Relaxed point defects in Ba3TiO5 (P4/ncc)

Each is one defect in a periodic cell, named by the atoms that it adds and removes. Nearby atoms may have rearranged, and its site needn't be the most stable one. Unless it was free, the lattice is the bulk crystal's, which may come from another functional.

Ba in place of one O atom (Ba25O39Ti8, charge -1, atomic moments summing to 0.3 μB), loosely relaxed in r2SCAN:
72
Lattice="7.3529 7.3529 0 -7.3529 7.3529 0 0 0 11.9108" pbc="T T T"
O 4.301 8.311 0.897
O -0.673 10.08 1.03
O 2.781 11.728 1.029
O -0.887 2.872 1.087
O 2.563 4.216 1.148
O 0.822 6.479 1.08
O -6.406 6.624 1.054
O -2.983 8.377 1.135
O 5.348 5.371 2.388
Ba 6.327 7.578 2.49
O -1.867 5.574 2.676
Ba 3.009 6.788 2.88
Ba -0.534 7.907 2.926
Ba -3.098 10.549 2.947
Ba 4.158 10.528 2.937
Ba 0.581 11.54 2.86
Ba 0.345 4.263 2.994
Ba -4.162 6.849 2.971
O 1.827 9.158 3.013
O 4.338 8.274 4.627
O 0.473 13.462 4.623
Ba 0.617 1.235 4.715
O -4.444 4.7 4.747
O 0.887 6.411 4.722
O -0.678 10.229 4.739
O -2.614 8.178 4.81
O 3.194 4.641 4.919
O -1.24 3.229 5.048
Ba 1.828 9.201 5.775
Ti 1.966 5.531 5.926
Ti -5.518 5.675 5.905
Ti -1.584 9.22 5.946
Ti 5.222 9.228 5.907
Ba -1.939 5.64 5.997
Ba -1.735 12.867 6.108
Ba -4.597 9.286 6.533
O 2.812 6.694 7.039
O -0.551 8.164 6.997
O 6.249 8.198 7.036
O 1.117 4.444 7.108
O 4.087 10.012 7.085
O 0.843 12.02 7.121
O -4.304 6.463 7.159
O -2.378 10.364 7.187
Ba -0.476 3.147 8.738
O -1.714 5.473 8.696
Ba -6.806 6.927 8.816
Ba -4.23 4.255 8.881
O 5.541 5.609 8.892
Ba 0.615 6.798 8.927
Ba 4.171 7.947 8.947
Ba -0.402 10.506 8.946
Ba 3.267 4.284 8.966
Ba -2.955 7.768 9.032
O -5.372 9.187 9.117
O 1.818 9.162 9.272
O -2.7 3.021 10.627
O 0.757 4.472 10.726
O -2.676 10.308 10.746
O 0.794 12.043 10.705
O -0.803 0.851 10.783
O 2.946 6.314 10.835
O -4.295 6.469 10.809
O -0.91 8.003 10.843
Ba -1.771 12.824 11.602
Ba 1.79 1.817 11.788
Ti -1.866 1.928 11.793
Ti 1.795 5.384 11.903
Ti -5.45 5.544 11.862
Ba -1.809 5.47 11.858
Ti -1.829 9.178 11.893
Ba 1.814 9.166 11.904

Ba in place of one O atom (Ba25O39Ti8, charge -3, atomic moments summing to 0.6 μB), loosely relaxed in r2SCAN:
72
Lattice="7.3529 7.3529 0 -7.3529 7.3529 0 0 0 11.9108" pbc="T T T"
Ti 1.849 5.351 0.033
Ba -1.904 5.548 0.084
Ti -5.635 5.65 0.073
Ba 5.433 5.713 0.109
Ba 0.255 10.118 0.443
O 0.822 6.448 1.069
O -0.703 2.834 1.225
O 2.662 4.181 1.159
O -4.475 4.773 1.182
O -6.479 6.852 1.164
O -3.124 8.302 1.274
O 4.794 8.22 1.354
O -1.85 5.548 2.777
O 1.789 9.24 2.821
Ba -3.176 3.205 2.866
Ba -0.585 7.871 2.888
Ba 0.51 4.227 3.019
O 5.453 5.587 3.025
Ba 3.124 6.818 2.996
Ba -3.194 10.475 3.048
Ba -0.529 0.623 3.11
Ba -4.254 6.863 3.054
Ba 0.47 11.735 3.056
O 1.786 1.859 3.479
O -1.063 3.07 4.846
O -4.434 4.522 4.835
O 0.732 6.549 4.816
O 4.422 8.224 4.848
O 2.906 4.642 4.915
O -2.671 8.04 4.863
O -0.788 10.251 4.917
O 0.652 13.689 4.96
Ba 5.452 5.49 5.869
Ba 1.824 9.188 5.907
Ti 5.418 9.275 5.949
Ba -1.879 5.523 5.982
Ti 1.775 5.594 5.969
Ti -1.763 9.152 5.975
Ti 1.845 12.778 5.99
Ba 1.831 1.878 6.067
O -0.769 0.985 6.983
O 0.812 4.483 7.037
O -4.58 6.595 7.007
O -2.902 10.104 7.022
O 2.678 6.695 7.083
O -0.683 8.236 7.113
O 4.342 10.147 7.118
O 1.049 11.631 7.143
O 5.551 5.561 8.468
O -1.896 5.48 8.66
Ba 4.298 7.803 8.815
Ba -0.559 3.177 8.905
Ba 3.191 4.168 8.922
Ba -6.799 6.817 8.851
Ba -3.184 7.801 8.862
Ba -0.534 10.522 8.914
O 1.844 1.863 8.956
Ba 0.499 6.811 9.05
Ba 3.103 11.497 9.098
O 1.878 9.107 9.261
O 2.909 6.198 10.593
O -0.674 0.9 10.688
O 0.757 4.492 10.707
O -4.593 6.466 10.668
O -1.199 8.06 10.733
O 0.623 12.128 10.681
O -2.463 10.734 10.776
O -2.672 3.008 10.913
Ti -2.36 9.139 11.716
Ba 1.737 1.794 11.802
Ba 2.689 8.468 11.766
Ti -1.663 1.838 11.894

Ti in place of one O atom (Ba24O39Ti9, charge +2, atomic moments summing to 1.4 μB), loosely relaxed in r2SCAN:
72
Lattice="7.3529 7.3529 0 -7.3529 7.3529 0 0 0 11.9108" pbc="T T T"
Ti -1.849 1.95 0.03
Ba 1.797 1.962 0.048
Ba -1.78 5.526 0.021
Ti 1.737 12.932 0.003
Ti -0.346 11.217 0.538
O 2.782 4.504 1.042
O -6.131 6.936 1.047
O 4.472 8.215 1.102
O 1.815 11.419 1.068
O -0.76 2.799 1.199
O 0.826 6.586 1.16
O -2.763 8.335 1.286
O -1.213 12.188 1.855
O -1.962 5.459 2.698
Ba -0.392 0.501 2.906
Ba -3.168 10.517 2.905
Ba -3.15 3.158 2.991
Ba 0.512 4.225 3.007
Ba -4.192 6.892 2.997
Ba 3.076 6.92 3.035
Ba -0.576 7.808 3.068
O 1.801 1.907 3.23
O 1.881 9.069 3.489
Ba 0.718 11.352 3.484
O -0.977 2.943 4.777
O 3.094 4.715 4.788
O 4.821 7.877 4.753
O 0.789 13.837 4.849
O -4.335 4.657 4.905
O 0.701 6.305 4.888
O -2.865 8.083 4.921
O -1.13 10.36 4.864
Ba -1.847 5.486 5.917
Ti 5.553 9.115 5.881
Ba -5.484 9.161 5.906
Ti 1.908 5.46 5.951
Ti -5.488 5.564 5.999
Ti -1.922 9.196 6.006
Ba 1.813 9.109 6.144
Ba -1.832 12.853 6.139
O 2.752 6.643 7.044
O -0.734 8.283 7.036
O 4.353 9.959 6.966
O 0.868 11.787 7.018
O -0.662 0.963 7.052
O 1.124 4.258 7.078
O -4.629 6.639 7.163
O -2.971 10.084 7.193
O -1.81 5.388 8.531
O 5.417 5.63 8.73
Ba 0.48 6.763 8.849
Ba 4.154 7.962 8.817
Ba -0.488 3.135 8.88
Ba -4.144 4.185 8.88
Ba -6.814 6.919 8.935
Ba -0.507 10.523 8.942
Ba 3.156 4.134 8.995
Ba -3.128 7.771 8.952
O 1.82 9.233 9.099
O -5.377 9.163 9.376
O -0.938 0.962 10.716
O 2.681 6.514 10.695
O -0.996 7.903 10.66
O -4.27 6.097 10.821
O 0.356 12.32 10.835
O 0.64 4.507 10.855
O -2.899 3.062 10.978
O -2.116 10.702 11.17
Ba 5.143 5.985 11.507
Ba 1.97 8.961 11.741
Ti 1.718 5.518 11.903
Ti -1.714 9.06 11.876

Ti in place of one O atom (Ba24O39Ti9, charge +4), loosely relaxed in r2SCAN:
72
Lattice="7.3529 7.3529 0 -7.3529 7.3529 0 0 0 11.9108" pbc="T T T"
Ti -1.871 1.939 0.044
Ba 1.705 1.99 0.047
Ba -1.741 5.454 0.03
Ti -5.56 5.607 0.015
Ti -0.285 11.243 0.462
O 2.856 4.511 0.961
O 1.604 11.35 1.008
O -6.081 6.904 1.083
O 4.445 8.184 1.086
O -0.793 2.802 1.215
O 0.831 6.576 1.153
O -2.702 8.353 1.333
O -1.139 12.052 1.76
O -1.974 5.447 2.7
Ba -0.366 0.556 2.942
Ba -3.246 10.524 2.938
Ba -3.127 3.141 3.046
Ba 0.498 4.249 3.014
Ba 3.05 6.951 3.041
Ba -4.173 6.89 3.059
Ba -0.572 7.792 3.109
O 1.808 1.93 3.208
O 1.839 9.102 3.451
Ba 0.72 11.375 3.542
O 4.797 7.908 4.748
O -0.939 2.922 4.783
O 3.08 4.731 4.775
O -1.186 10.377 4.794
O 0.821 13.873 4.844
O -4.338 4.665 4.914
O 0.696 6.325 4.897
O -2.879 8.075 4.957
Ba -1.839 5.462 5.933
Ti 1.9 5.462 5.946
Ti 5.556 9.118 5.889
Ba -5.499 9.163 5.908
Ti -5.49 5.575 6.007
Ti -1.92 9.22 5.988
Ba 1.845 9.1 6.117
Ba 5.488 5.526 6.153
O 2.761 6.629 7.046
O -0.706 8.338 7.018
O 4.366 9.983 6.966
O 0.831 11.78 6.967
O -0.689 0.933 7.064
O 1.111 4.261 7.073
O -4.652 6.62 7.209
O -2.944 10.113 7.193
O -1.807 5.394 8.551
O 5.41 5.614 8.793
Ba 0.476 6.768 8.814
Ba 4.15 7.971 8.8
Ba -0.513 10.535 8.83
Ba -0.505 3.142 8.873
Ba -4.135 4.183 8.869
Ba 3.108 4.15 8.944
Ba -6.824 6.945 8.931
Ba -3.128 7.766 8.905
O 1.794 9.264 9.134
O -5.343 9.156 9.404
O -0.94 0.962 10.737
O 2.652 6.523 10.658
O -0.996 7.883 10.681
O 0.64 4.478 10.867
O -4.235 6.102 10.854
O 0.349 12.359 10.901
O -2.95 3.048 11.017
O -1.824 10.68 11.237
Ba 5.08 5.996 11.483
Ba 2.024 8.914 11.716
Ti 1.722 5.516 11.882
Ti -1.735 8.971 11.872

Ti in place of one O atom (Ba24O39Ti9, charge +6), loosely relaxed in r2SCAN:
72
Lattice="7.3529 7.3529 0 -7.3529 7.3529 0 0 0 11.9108" pbc="T T T"
Ti -1.807 1.843 0.028
Ba 1.708 2.195 0.024
Ti -5.467 5.863 0.018
Ti -1.048 8.216 0.194
Ti 0.056 11.393 0.612
O 0.383 7.076 0.808
O -0.769 2.806 1.144
O 2.59 4.863 1.072
O -5.886 7.182 1.07
O 4.449 8.165 1.073
O 1.856 11.629 1.116
O -2.426 8.362 1.305
O -1.134 12.04 1.729
O -1.99 5.412 2.666
Ba -3.305 10.562 2.846
Ba -0.355 0.575 2.924
Ba 0.444 4.237 3.038
Ba 3.003 6.996 3.05
Ba -4.13 6.903 3.107
Ba 4.176 10.505 3.063
O 1.823 1.981 3.184
Ba -0.642 7.81 3.401
O 1.695 9.143 3.389
Ba 0.633 11.392 3.695
O 3.063 4.732 4.727
O 4.741 7.866 4.713
O -1.368 10.336 4.685
O -0.913 2.82 4.751
O -6.478 6.588 4.802
O 0.693 6.33 4.914
O -4.378 4.633 4.966
O -2.957 8.01 5.133
Ba 1.799 1.803 5.867
Ba -1.877 5.356 5.931
Ti 1.9 5.439 5.925
Ti 5.535 9.046 5.855
Ti -5.556 5.578 6.007
Ti -1.993 9.265 6.022
Ba 5.419 5.49 6.182
Ba 1.858 9.103 6.173
O 4.369 9.957 6.911
O 0.672 11.765 6.854
O 1.054 4.243 7.008
O -0.689 8.467 7.007
O -0.776 0.828 7.069
O 2.776 6.556 7.072
O -2.951 10.218 7.228
O -4.764 6.541 7.286
O -1.795 5.323 8.475
Ba -4.1 4.211 8.75
Ba 0.369 6.771 8.719
Ba -0.517 3.084 8.838
Ba -3.277 7.857 8.814
Ba 4.176 7.937 8.775
Ba 2.974 4.223 8.885
Ba -6.888 6.911 8.937
Ba -0.523 10.523 8.886
O 5.351 5.493 8.976
O 1.815 9.294 9.055
O -5.434 9.228 9.404
O -1.413 7.588 10.534
O -4.251 6.138 10.703
O 2.572 6.603 10.655
O 6.46 8.151 10.806
O -2.824 2.914 10.857
O 0.586 4.614 10.853
O 0.297 12.541 11.119
Ba 4.979 5.93 11.56
Ba 2.253 9.115 11.573
O -0.359 9.878 11.651
Ti 1.509 5.768 11.844
Ba -1.925 5.196 11.878

Ti in place of one O atom (Ba24O39Ti9, charge -2, atomic moments summing to 1.5 μB), loosely relaxed in r2SCAN:
72
Lattice="7.3529 7.3529 0 -7.3529 7.3529 0 0 0 11.9108" pbc="T T T"
Ti -1.826 1.917 0.04
Ba -5.503 9.072 0.001
Ba -1.974 5.555 0.088
Ti 1.783 12.835 0.166
Ba 5.073 5.852 0.371
O 2.661 4.38 1.059
O -0.697 2.783 1.158
O -4.366 4.633 1.241
O 0.927 6.666 1.158
O -6.266 6.821 1.233
O 4.401 8.373 1.175
O -2.789 8.335 1.281
O -1.748 5.519 2.825
Ba -3.187 10.499 2.941
Ba -0.481 0.561 3.021
Ba -3.145 3.19 3.03
Ba 0.551 4.216 2.999
O 5.393 5.643 2.953
Ba -4.181 6.845 2.993
Ba -0.55 7.892 2.99
Ba 0.5 11.564 2.998
Ba 3.059 6.918 3.096
O 1.832 1.878 3.323
O 1.846 9.236 3.349
O 0.809 6.397 4.849
O -1.07 10.281 4.769
O 0.749 13.801 4.825
O -0.912 2.96 4.86
O 2.974 4.524 4.903
O -4.274 4.683 4.888
O -2.819 8.008 4.924
O 4.591 8.095 4.899
Ba -1.797 5.505 5.909
Ti -1.87 9.149 5.944
Ba -1.829 12.842 5.884
Ti 1.835 12.851 5.931
Ti -1.801 1.834 5.984
Ti 1.877 5.459 5.992
Ba 1.899 9.143 6.002
Ba -5.494 9.16 5.973
O -0.665 8.213 6.942
O 0.944 11.64 6.947
O -0.658 0.941 7.079
O 0.947 4.366 7.109
O -4.752 6.617 7.135
O 2.824 6.565 7.068
O -2.956 10.003 7.133
O 4.429 10.048 7.107
O -1.865 5.446 8.519
O -1.82 12.86 8.526
Ba -0.484 10.352 8.721
Ba -4.19 4.198 8.91
Ba 0.479 6.731 8.888
Ba -3.229 7.756 8.912
Ba 4.23 7.825 8.9
Ba -0.511 3.134 8.956
Ba 3.274 4.174 9.003
O 1.884 9.06 8.993
Ba 0.479 14.099 9.036
O 1.869 1.909 9.289
O 1.02 11.764 10.5
O -1.131 7.785 10.62
O -4.567 6.429 10.707
O 2.794 6.426 10.745
O -2.76 3.005 10.837
O 0.522 4.658 10.845
O 6.405 8.124 10.845
O -2.408 10.607 10.876
Ti -0.404 11.162 11.614
Ba 1.945 9.116 11.744
Ti -1.811 9.063 11.752
Ti 1.706 5.514 11.907

Ti in place of one O atom (Ba24O39Ti9, charge -4), relaxed in r2SCAN:
72
Lattice="7.3529 7.3529 0 -7.3529 7.3529 0 0 0 11.9108" pbc="T T T"
Ti -1.81 1.924 0.038
Ti 1.771 5.442 0.012
Ti -0.018 11.097 0.041
Ba -1.816 5.595 0.149
Ti -5.428 5.556 0.161
Ba 5.01 5.733 0.25
O -0.666 2.817 1.142
O 2.677 4.266 1.084
O 0.792 6.467 1.159
O -6.186 6.87 1.222
O -4.132 4.936 1.29
O -2.725 8.315 1.302
O 4.502 8.385 1.251
Ba 0.441 11.586 2.839
O 5.414 5.647 2.924
Ba -0.489 0.576 2.984
Ba -3.19 3.21 2.987
Ba 0.561 4.211 3.018
O -1.721 5.532 2.979
Ba 3.079 6.878 3.037
Ba -0.491 7.928 2.986
Ba -3.178 10.507 2.978
Ba -4.17 6.895 3.057
O 1.831 1.869 3.412
O 1.887 9.211 3.4
O -0.953 2.942 4.847
O -0.997 10.318 4.793
O 0.704 13.712 4.799
O -4.292 4.643 4.938
O 2.962 4.609 4.866
O 0.764 6.447 4.869
O -2.73 8.018 4.929
O 4.59 8.065 4.874
Ba -1.798 5.507 5.879
Ba 5.507 5.515 5.872
Ti 1.815 12.842 5.948
Ti 1.85 5.509 5.974
Ba -5.523 9.178 6.049
Ti -1.835 9.195 5.953
Ba 1.858 9.184 6.01
Ti 5.505 9.172 5.967
O -0.717 0.89 7.041
O -0.674 8.308 7.035
O 0.92 11.687 7.029
O 0.904 4.382 7.057
O 2.772 6.607 7.079
O -4.748 6.662 7.079
O 4.39 10.044 7.104
O -2.979 10.068 7.061
O -1.876 5.457 8.539
O 5.483 5.495 8.566
Ba -0.587 3.139 8.934
Ba 3.132 4.169 8.934
Ba 0.476 6.751 8.913
Ba -3.166 7.806 8.922
Ba 4.204 7.819 8.916
Ba -0.587 10.454 8.868
O 1.86 9.12 9.042
Ba 3.125 11.549 8.972
Ba 0.479 14.135 9.011
O 1.741 1.824 9.066
O 0.91 11.948 10.542
O 2.746 6.333 10.564
O -2.945 9.993 10.594
O 0.707 4.51 10.724
O -4.494 6.464 10.701
O -1.033 7.837 10.711
O 6.426 8.159 10.809
O -2.751 3.048 10.868
Ba 1.951 8.837 11.742
Ti -1.818 9.143 11.824
Ba -5.449 9.163 11.76

Ti in place of one O atom (Ba24O39Ti9, charge +3, atomic moments summing to 0.8 μB), loosely relaxed in r2SCAN:
72
Lattice="7.3529 7.3529 0 -7.3529 7.3529 0 0 0 11.9108" pbc="T T T"
Ti -1.851 1.93 0.035
Ba 1.745 1.966 0.04
Ba -1.761 5.476 0.011
Ti 1.754 12.94 0.014
Ti -0.307 11.213 0.491
O 2.823 4.495 1.005
O -6.147 6.922 1.064
O 4.462 8.189 1.089
O 1.783 11.404 1.057
O -0.775 2.799 1.203
O 0.841 6.577 1.16
O -2.75 8.386 1.335
O -1.18 12.044 1.793
O -1.963 5.464 2.686
Ba -0.379 0.543 2.935
Ba -3.139 3.161 3.003
Ba 0.498 4.24 3.009
Ba -4.194 6.885 3.012
Ba 3.068 6.933 3.039
Ba -3.235 10.519 2.955
Ba -0.573 7.799 3.078
O 1.793 1.921 3.235
O 1.867 9.075 3.466
Ba 0.733 11.351 3.496
O -0.974 2.948 4.783
O 3.092 4.739 4.796
O 4.806 7.898 4.756
O -1.15 10.377 4.838
O 0.793 13.839 4.844
O -4.332 4.665 4.903
O 0.693 6.313 4.888
O -2.87 8.091 4.912
Ba -1.847 5.481 5.937
Ti 5.547 9.127 5.889
Ba -5.497 9.16 5.922
Ti 1.898 5.471 5.956
Ti -5.484 5.57 5.999
Ti -1.923 9.206 5.99
Ba 5.51 5.526 6.146
Ba 1.825 9.108 6.121
O -0.728 8.302 7.023
O 4.35 9.971 6.977
O 0.87 11.788 7.008
O -0.675 0.957 7.055
O 1.113 4.268 7.08
O 2.738 6.655 7.052
O -4.634 6.645 7.167
O -2.964 10.093 7.186
O -1.808 5.4 8.559
O 5.412 5.629 8.747
Ba 0.483 6.774 8.846
Ba 4.147 7.968 8.82
Ba -0.5 3.141 8.879
Ba -4.148 4.19 8.892
Ba -6.817 6.925 8.932
Ba -3.136 7.765 8.931
Ba -0.522 10.531 8.854
Ba 3.132 4.144 8.967
O 1.794 9.255 9.146
O -5.369 9.164 9.377
O -0.928 0.953 10.724
O 2.683 6.518 10.689
O -0.993 7.915 10.68
O 0.369 12.305 10.846
O 0.648 4.498 10.857
O -4.247 6.108 10.852
O -2.913 3.035 10.988
O -1.959 10.68 11.159
Ba 5.136 5.969 11.483
Ba 2.013 8.939 11.755
Ti 1.731 5.513 11.896
Ti -1.761 9.013 11.87

Ti in place of one O atom (Ba24O39Ti9, charge +1, atomic moments summing to 0.6 μB), relaxed in r2SCAN:
72
Lattice="7.3529 7.3529 0 -7.3529 7.3529 0 0 0 11.9108" pbc="T T T"
Ti -1.834 1.947 0.031
Ba 1.833 1.941 0.041
Ti 1.712 5.509 0
Ba -1.811 5.562 0.008
Ti 1.682 12.923 0.029
Ti -0.338 11.223 0.515
O 2.75 4.483 1.066
O -6.143 6.958 1.078
O 4.491 8.222 1.12
O 1.865 11.391 1.077
O -0.742 2.792 1.199
O 0.833 6.582 1.171
O -2.77 8.369 1.301
O -1.239 12.185 1.845
O -1.961 5.464 2.683
Ba -0.399 0.497 2.905
Ba -3.156 10.525 2.901
Ba -3.158 3.169 2.963
Ba 0.512 4.222 3.005
Ba -4.192 6.897 2.979
Ba 3.088 6.911 3.038
Ba -0.578 7.81 3.056
O 1.796 1.91 3.253
Ba 0.718 11.33 3.437
O 1.908 9.051 3.516
O -0.997 2.951 4.772
O 3.108 4.724 4.802
O 4.83 7.862 4.768
O 0.786 13.834 4.846
O -4.327 4.656 4.891
O 0.7 6.292 4.886
O -2.864 8.076 4.922
O -1.115 10.347 4.873
Ba -1.853 5.492 5.923
Ti 5.551 9.117 5.884
Ba -5.476 9.153 5.913
Ti 1.909 5.462 5.957
Ti -5.485 5.556 5.985
Ti -1.921 9.185 6.008
Ba -1.813 12.849 6.135
Ba 1.805 9.123 6.157
O -0.647 0.981 7.049
O -0.739 8.263 7.036
O 4.354 9.957 6.975
O 0.878 11.783 7.017
O 1.122 4.255 7.075
O -4.617 6.631 7.149
O 2.737 6.654 7.052
O -2.977 10.073 7.189
O -1.811 5.391 8.536
O 5.409 5.642 8.693
Ba 4.151 7.963 8.833
Ba -0.486 3.134 8.888
Ba -4.156 4.196 8.904
Ba 0.485 6.767 8.868
Ba -6.799 6.906 8.945
Ba 3.168 4.132 9.006
Ba -3.129 7.771 8.979
Ba -0.509 10.523 8.961
O 1.827 9.23 9.086
O -5.385 9.171 9.357
O -0.923 0.963 10.714
O 2.685 6.49 10.7
O -0.976 7.933 10.656
O -4.311 6.099 10.805
O 0.32 12.328 10.791
O 0.624 4.515 10.857
O -2.867 3.065 10.968
O -2.198 10.701 11.099
Ba 5.166 5.971 11.5
Ba 1.959 8.958 11.762
Ti -1.694 9.112 11.891

Ti in place of one O atom (Ba24O39Ti9, charge +5, atomic moments summing to 0.8 μB), loosely relaxed in r2SCAN:
72
Lattice="7.3529 7.3529 0 -7.3529 7.3529 0 0 0 11.9108" pbc="T T T"
Ti -1.811 1.859 0.015
Ba 1.711 2.165 0.034
Ti -5.508 5.817 0.006
Ti -1.041 8.237 0.194
Ti -0.001 11.438 0.653
O 0.392 7.09 0.812
O -0.77 2.812 1.138
O 2.579 4.853 1.077
O -5.942 7.174 1.056
O 4.452 8.18 1.068
O 1.946 11.649 1.148
O -2.425 8.354 1.309
O -1.196 12.13 1.785
O -1.963 5.419 2.707
Ba -0.364 0.542 2.905
Ba -3.274 10.558 2.853
Ba 0.455 4.219 3.035
Ba 3.036 6.972 3.049
Ba 4.173 10.505 3.043
Ba -4.15 6.887 3.05
O 1.833 1.968 3.188
Ba -0.629 7.803 3.396
O 1.745 9.093 3.447
Ba 0.675 11.364 3.628
O -0.921 2.823 4.75
O 3.074 4.728 4.736
O 4.762 7.842 4.724
O -1.329 10.337 4.708
O -6.501 6.555 4.792
O 0.682 6.299 4.912
O -4.38 4.618 4.961
O -2.942 8.021 5.092
Ba -1.891 5.363 5.91
Ti 1.9 5.433 5.928
Ti 5.539 9.043 5.856
Ba -5.545 9.136 5.859
Ti -5.562 5.562 5.997
Ti -1.988 9.258 6.023
Ba 5.444 5.483 6.182
Ba 1.844 9.12 6.179
O 4.364 9.947 6.913
O 0.691 11.766 6.899
O 1.068 4.227 7.009
O -0.699 8.452 7.018
O -0.758 0.843 7.067
O 2.754 6.566 7.073
O -4.753 6.558 7.243
O -2.965 10.201 7.223
O -1.796 5.324 8.454
Ba 0.368 6.772 8.731
Ba -0.518 3.089 8.839
Ba -4.116 4.218 8.762
Ba -3.28 7.836 8.836
Ba 4.16 7.946 8.782
Ba 2.975 4.225 8.887
O 5.331 5.505 8.923
Ba -0.529 10.531 8.935
Ba -6.868 6.904 8.951
O 1.806 9.297 9.075
O -5.424 9.237 9.41
O -1.403 7.586 10.536
O -4.24 6.106 10.693
O 2.574 6.615 10.665
O 0.58 4.629 10.846
O 6.44 8.182 10.769
O -2.832 2.931 10.854
O 0.296 12.562 11.04
Ba 5.013 5.938 11.534
Ba 2.226 9.167 11.619
O -0.397 9.893 11.653
Ti 1.51 5.773 11.847
Ba -1.967 5.224 11.898

Ti in place of one O atom (Ba24O39Ti9, charge -1, atomic moments summing to 2.2 μB), loosely relaxed in r2SCAN:
72
Lattice="7.3529 7.3529 0 -7.3529 7.3529 0 0 0 11.9108" pbc="T T T"
Ti -1.82 1.913 0.035
Ba -1.972 5.53 0.092
Ti 1.748 12.866 0.126
Ba 5.123 5.863 0.351
O 2.696 4.384 1.042
O -0.708 2.794 1.153
O -4.458 4.623 1.226
O 0.935 6.645 1.167
O -6.286 6.846 1.211
O 4.412 8.346 1.16
O -2.834 8.319 1.254
O -1.767 5.523 2.798
O 5.404 5.628 2.924
Ba -3.207 10.498 2.947
Ba -0.487 0.575 3.033
Ba -3.156 3.196 3.01
Ba 0.544 4.216 3.005
Ba -4.2 6.845 2.986
Ba -0.544 7.893 2.985
Ba 0.492 11.548 3.013
Ba 3.062 6.907 3.093
O 1.823 1.874 3.321
O 1.848 9.24 3.341
O -1.054 10.294 4.784
O 0.729 13.758 4.816
O -0.921 2.966 4.858
O 2.959 4.516 4.897
O -4.282 4.678 4.887
O 0.81 6.414 4.853
O -2.822 8.027 4.91
O 4.573 8.108 4.898
Ba -1.802 5.509 5.921
Ba 5.497 5.505 5.889
Ti -1.869 9.155 5.941
Ti 1.839 12.853 5.937
Ti -1.809 1.84 5.981
Ti 1.873 5.46 5.988
Ba 1.897 9.134 6.006
Ba -5.485 9.184 5.972
O -0.68 8.219 6.955
O 0.965 11.639 6.963
O -0.661 0.934 7.064
O 0.933 4.378 7.107
O 2.841 6.546 7.065
O -4.746 6.638 7.121
O -2.935 10.027 7.136
O 4.435 10.059 7.115
O -1.878 5.452 8.551
O -1.775 12.844 8.561
Ba -0.468 10.372 8.713
Ba -0.508 3.137 8.948
Ba 0.481 6.733 8.879
Ba -3.217 7.763 8.905
Ba 4.252 7.809 8.871
Ba 3.157 11.545 8.913
Ba 3.279 4.182 9.005
O 1.894 9.051 9.009
Ba 0.491 14.131 9.002
O 1.888 1.914 9.274
O -1.097 7.824 10.63
O 1.043 11.684 10.577
O -4.603 6.462 10.742
O -2.785 2.987 10.849
O 0.539 4.639 10.848
O 2.8 6.447 10.759
O 6.419 8.141 10.829
O -2.357 10.622 10.891
Ba 2.014 9.048 11.713
Ti -0.425 11.11 11.701
Ti -1.835 9.044 11.78
Ti 1.716 5.507 11.907
Ba -5.532 9.105 11.909

Ti in place of one O atom (Ba24O39Ti9, charge -3, atomic moments summing to 0.3 μB), loosely relaxed in r2SCAN:
72
Lattice="7.3529 7.3529 0 -7.3529 7.3529 0 0 0 11.9108" pbc="T T T"
Ti -1.825 1.91 0.027
Ti 1.73 5.512 0.022
Ba -1.937 5.555 0.107
Ti 1.768 12.858 0.18
Ba 5.057 5.844 0.356
O 2.65 4.339 1.084
O -0.706 2.783 1.168
O 0.878 6.636 1.161
O 4.416 8.376 1.199
O -4.389 4.643 1.256
O -6.237 6.862 1.256
O -2.779 8.328 1.289
O -1.76 5.52 2.815
Ba -0.492 0.576 3.022
Ba -3.149 3.177 3.025
Ba 0.553 4.218 2.995
O 5.4 5.649 3
Ba -4.179 6.844 3.002
Ba -0.542 7.894 2.988
Ba -3.191 10.499 2.952
Ba 0.478 11.566 2.992
Ba 3.058 6.896 3.083
O 1.832 9.243 3.342
O 1.836 1.87 3.355
O 0.78 6.389 4.844
O -1.069 10.277 4.774
O 0.749 13.797 4.828
O -0.918 2.962 4.853
O 2.962 4.517 4.906
O -4.269 4.683 4.895
O -2.815 7.988 4.936
O 4.585 8.118 4.896
Ba -1.786 5.496 5.916
Ba 5.496 5.502 5.856
Ti -1.868 9.139 5.944
Ti 1.836 12.849 5.934
Ti -1.799 1.841 5.989
Ti 1.864 5.465 5.984
Ba 1.911 9.123 5.992
Ba -5.502 9.173 5.99
O -0.665 8.208 6.947
O 0.95 11.639 6.957
O -0.651 0.942 7.077
O 0.932 4.376 7.112
O -4.749 6.614 7.139
O 2.807 6.567 7.074
O -2.958 9.992 7.128
O 4.441 10.072 7.11
O -1.876 5.458 8.537
O -1.812 12.863 8.486
Ba -0.496 10.339 8.713
Ba -4.189 4.199 8.909
Ba 0.498 6.722 8.904
Ba -3.229 7.772 8.925
Ba 4.232 7.82 8.895
Ba -0.512 3.134 8.963
Ba 3.258 4.193 8.998
O 1.89 9.062 8.974
Ba 0.47 14.092 9.03
O 1.869 1.896 9.26
O 1.083 11.656 10.545
O -1.123 7.82 10.619
O -4.615 6.437 10.703
O 2.787 6.428 10.707
O -2.77 3.015 10.844
O 0.59 4.645 10.793
O 6.447 8.149 10.826
O -2.39 10.606 10.821
Ti -0.415 11.213 11.581
Ba 1.981 9.074 11.729
Ti -1.807 9.087 11.777
Ba -5.538 9.103 11.894
